Relaxed structures from a DFT study of a free-standing 2.83 nm thick (110) film of CuAl2 (I4/mcm); 27 atomic layers, both faces Al-terminated and cut 0.77 Å above the next Cu layer

They can include metastable forms, forms that only their symmetry keeps from distorting, and reference structures, such as a clean host or a free molecule. Many lattices were held, and may come from another functional.

A film (26 Al and 14 Cu atoms), relaxed in PBEsol:
40
Lattice="4.7938 0 0 2.3969 4.2391 0 0 0 42" pbc="T T F"
Al 4.794 2.12 7.761
Cu 1.198 0 8.281
Cu 3.595 0 8.281
Al 2.397 2.12 8.979
Al 4.794 0.75 10.392
Al 4.794 3.489 10.392
Al 2.397 2.12 11.694
Cu 1.198 0 12.505
Cu 3.595 0 12.505
Al 4.794 2.12 13.277
Al 2.397 0.772 14.62
Al 2.397 3.467 14.62
Al 4.794 2.12 15.986
Cu 1.198 0 16.743
Cu 3.595 0 16.743
Al 2.397 2.12 17.522
Al 4.794 0.771 18.874
Al 4.794 3.468 18.874
Al 2.397 2.12 20.218
Cu 1.198 0 21
Cu 3.595 0 21
Al 4.794 2.12 21.782
Al 2.397 0.771 23.126
Al 2.397 3.468 23.126
Al 4.794 2.12 24.478
Cu 1.198 0 25.257
Cu 3.595 0 25.257
Al 2.397 2.12 26.014
Al 4.794 0.772 27.38
Al 4.794 3.467 27.38
Al 2.397 2.12 28.723
Cu 1.198 0 29.495
Cu 3.595 0 29.495
Al 4.794 2.12 30.306
Al 2.397 0.75 31.608
Al 2.397 3.489 31.608
Al 4.794 2.12 33.021
Cu 1.198 0 33.719
Cu 3.595 0 33.719
Al 2.397 2.12 34.239

A film (26 Al and 14 Cu atoms), relaxed in r2SCAN:
40
Lattice="4.7938 0 0 2.3969 4.2391 0 0 0 42" pbc="T T F"
Al 4.794 2.12 7.79
Cu 1.198 0 8.278
Cu 3.595 0 8.278
Al 2.397 2.12 8.986
Al 4.794 0.75 10.391
Al 4.794 3.489 10.391
Al 2.397 2.12 11.713
Cu 1.198 0 12.504
Cu 3.595 0 12.504
Al 4.794 2.12 13.272
Al 2.397 0.772 14.617
Al 2.397 3.467 14.617
Al 4.794 2.12 15.981
Cu 1.198 0 16.738
Cu 3.595 0 16.738
Al 2.397 2.12 17.521
Al 4.794 0.77 18.871
Al 4.794 3.469 18.871
Al 2.397 2.12 20.219
Cu 1.198 0 21
Cu 3.595 0 21
Al 4.794 2.12 21.781
Al 2.397 0.77 23.129
Al 2.397 3.469 23.129
Al 4.794 2.12 24.479
Cu 1.198 0 25.262
Cu 3.595 0 25.262
Al 2.397 2.12 26.019
Al 4.794 0.772 27.383
Al 4.794 3.467 27.383
Al 2.397 2.12 28.728
Cu 1.198 0 29.496
Cu 3.595 0 29.496
Al 4.794 2.12 30.287
Al 2.397 0.75 31.609
Al 2.397 3.489 31.609
Al 4.794 2.12 33.014
Cu 1.198 0 33.722
Cu 3.595 0 33.722
Al 2.397 2.12 34.21
